Relaxed structures: F-43m ZnSe(110) on F-43m BeS(110)

3 cells of ZnSe(110) on 4 of BeS(110), with [1-1-2] along [1-10]; the film is strained by −0.5% and −0.5% in the plane and +0.4% along its normal. The learned potential PET-MAD placed the film on the substrate, for up to three pairs of terminations. DFT then relaxed up to 6 Å on each side of the interface, with the rest of the substrate held and the rest of the film rigid, and the same atoms of each slab alone.

The interface (44 Be, 44 S, 30 Se and 30 Zn atoms), relaxed in r2SCAN+rVV10:
148
Lattice="6.8798 0 0 0 9.7294 0 0 0 51.84" pbc="T T F"
S 1.717 3.59 6.549
S 5.157 3.59 6.549
S 1.717 8.455 6.549
S 5.157 8.455 6.549
Be 3.438 4.526 7.04
Be 6.877 4.526 7.04
Be 3.438 9.39 7.04
Be 6.877 9.39 7.04
Be 1.722 2.434 8.299
Be 5.162 2.434 8.299
Be 1.722 7.299 8.299
Be 5.162 7.299 8.299
S 0.002 1.22 8.357
S 3.441 1.22 8.357
S 0.002 6.085 8.357
S 3.441 6.085 8.357
S 1.72 3.641 10.055
S 5.16 3.641 10.055
Be 0.001 4.861 10.085
Be 3.441 4.861 10.085
S 1.72 8.506 10.055
S 5.16 8.506 10.055
Be 0.001 9.726 10.085
Be 3.441 9.726 10.085
S 0 1.216 11.778
S 3.44 1.216 11.778
Be 1.72 2.432 11.778
Be 5.16 2.432 11.778
S 0 6.081 11.778
S 3.44 6.081 11.778
Be 1.72 7.297 11.778
Be 5.16 7.297 11.778
Be 0 0 13.498
Be 3.44 0 13.498
S 1.72 3.649 13.498
S 5.16 3.649 13.498
Be 0 4.865 13.498
Be 3.44 4.865 13.498
S 1.72 8.513 13.498
S 5.16 8.513 13.498
S 0 1.216 15.218
S 3.44 1.216 15.218
Be 1.72 2.432 15.218
Be 5.16 2.432 15.218
S 0 6.081 15.218
S 3.44 6.081 15.218
Be 1.72 7.297 15.218
Be 5.16 7.297 15.218
Be 0 0 16.938
Be 3.44 0 16.938
S 1.72 3.649 16.938
S 5.16 3.649 16.938
Be 0 4.865 16.938
Be 3.44 4.865 16.938
S 1.72 8.513 16.938
S 5.16 8.513 16.938
S 0 1.216 18.658
S 3.44 1.216 18.658
Be 1.72 2.432 18.658
Be 5.16 2.432 18.658
S 0 6.081 18.658
S 3.44 6.081 18.658
Be 1.72 7.297 18.658
Be 5.16 7.297 18.658
S 1.718 3.633 20.384
S 5.161 3.639 20.374
Be 0.002 4.86 20.357
Be 3.437 4.857 20.358
S 1.722 8.506 20.381
S 5.16 8.504 20.374
Be 0.001 9.726 20.363
Be 3.44 9.727 20.358
S 3.444 1.223 22.09
S 6.878 1.212 22.1
Be 5.168 2.442 22.14
S 0.006 6.094 22.081
S 3.433 6.08 22.086
Be 5.152 7.294 22.129
Be 1.718 2.429 22.156
Be 1.722 7.312 22.153
Be 0.018 4.562 23.418
Be 3.448 4.556 23.441
Be 3.43 9.407 23.419
Be 6.867 9.416 23.468
S 1.726 3.594 23.9
S 5.183 3.615 23.864
S 5.139 8.436 23.868
S 1.715 8.466 23.902
Se 1.736 5.97 26.916
Se 3.994 2.704 27.002
Se 6.35 9.27 27.007
Zn 1.91 3.684 27.549
Zn 4.246 0.441 27.633
Zn 6.555 6.969 27.554
Zn 5.034 3.46 29.047
Zn 2.753 6.684 29.011
Zn 0.482 0.243 29.08
Se 5.076 5.912 29.116
Se 0.468 2.68 29.161
Se 2.772 9.126 29.172
Se 3.937 2.679 31.115
Se 1.651 5.925 31.095
Zn 6.216 6.715 31.137
Se 6.236 9.159 31.116
Zn 3.934 0.237 31.157
Zn 1.634 3.488 31.152
Zn 0.477 0.229 33.13
Se 0.486 2.668 33.129
Zn 5.063 3.472 33.13
Se 5.072 5.911 33.129
Zn 2.77 6.715 33.13
Se 2.779 9.154 33.129
Zn 3.917 0.229 35.134
Se 3.926 2.668 35.133
Zn 1.624 3.472 35.134
Se 1.632 5.911 35.133
Zn 6.21 6.715 35.134
Se 6.219 9.154 35.133
Zn 0.477 0.229 37.139
Se 0.486 2.668 37.138
Zn 5.063 3.472 37.139
Se 5.072 5.911 37.138
Zn 2.77 6.715 37.139
Se 2.779 9.154 37.138
Zn 3.917 0.229 39.143
Se 3.926 2.668 39.142
Zn 1.624 3.472 39.143
Se 1.632 5.911 39.142
Zn 6.21 6.715 39.143
Se 6.219 9.154 39.142
Zn 0.49 0.235 41.119
Zn 5.076 3.478 41.119
Zn 2.783 6.721 41.119
Se 0.502 2.677 41.164
Se 5.088 5.92 41.164
Se 2.795 9.163 41.164
Se 3.925 2.666 43.123
Se 1.631 5.909 43.123
Se 6.218 9.152 43.123
Zn 3.91 0.222 43.227
Zn 1.617 3.465 43.227
Zn 6.204 6.708 43.227
Zn 0.819 0.472 44.672
Zn 5.406 3.716 44.672
Zn 3.112 6.959 44.672
Se 0.594 2.745 45.31
Se 5.18 5.988 45.31
Se 2.887 9.231 45.31

The strained slab of F-43m ZnSe(110) alone (30 Se and 30 Zn atoms), relaxed in r2SCAN+rVV10:
60
Lattice="6.8798 0 0 0 9.7294 0 0 0 32" pbc="T T F"
Se 4.038 2.742 6.826
Se 1.746 5.984 6.825
Se 6.332 9.227 6.826
Zn 4.263 0.469 7.461
Zn 1.97 3.712 7.462
Zn 6.556 6.953 7.461
Zn 0.473 0.222 8.908
Zn 5.059 3.466 8.906
Zn 2.766 6.709 8.907
Se 0.489 2.666 9.015
Se 5.074 5.91 9.013
Se 2.782 9.152 9.014
Zn 3.931 0.239 11.018
Se 3.944 2.681 10.971
Zn 1.638 3.483 11.018
Se 1.65 5.923 10.972
Zn 6.224 6.725 11.018
Se 6.237 9.166 10.973
Zn 0.475 0.232 12.995
Se 0.483 2.671 12.994
Zn 5.061 3.476 12.995
Se 5.07 5.915 12.994
Zn 2.768 6.719 12.995
Se 2.777 9.158 12.994
Zn 3.914 0.232 14.999
Se 3.923 2.671 14.998
Zn 1.621 3.476 14.999
Se 1.63 5.915 14.998
Zn 6.208 6.719 14.999
Se 6.217 9.158 14.998
Zn 0.475 0.232 17.004
Se 0.483 2.671 17.003
Zn 5.061 3.476 17.004
Se 5.07 5.915 17.003
Zn 2.768 6.719 17.004
Se 2.777 9.158 17.003
Zn 3.914 0.232 19.008
Se 3.923 2.671 19.007
Zn 1.621 3.476 19.008
Se 1.63 5.915 19.007
Zn 6.208 6.719 19.008
Se 6.217 9.158 19.007
Zn 0.487 0.238 20.983
Se 0.499 2.68 21.029
Zn 5.074 3.482 20.983
Se 5.086 5.924 21.029
Zn 2.781 6.725 20.983
Se 2.792 9.167 21.029
Se 3.922 2.669 22.988
Se 1.629 5.912 22.988
Se 6.215 9.155 22.988
Zn 3.908 0.225 23.092
Zn 1.615 3.468 23.092
Zn 6.201 6.711 23.092
Zn 0.817 0.476 24.537
Zn 5.403 3.719 24.537
Zn 3.11 6.962 24.537
Se 0.591 2.748 25.175
Se 5.178 5.991 25.175
Se 2.885 9.234 25.175
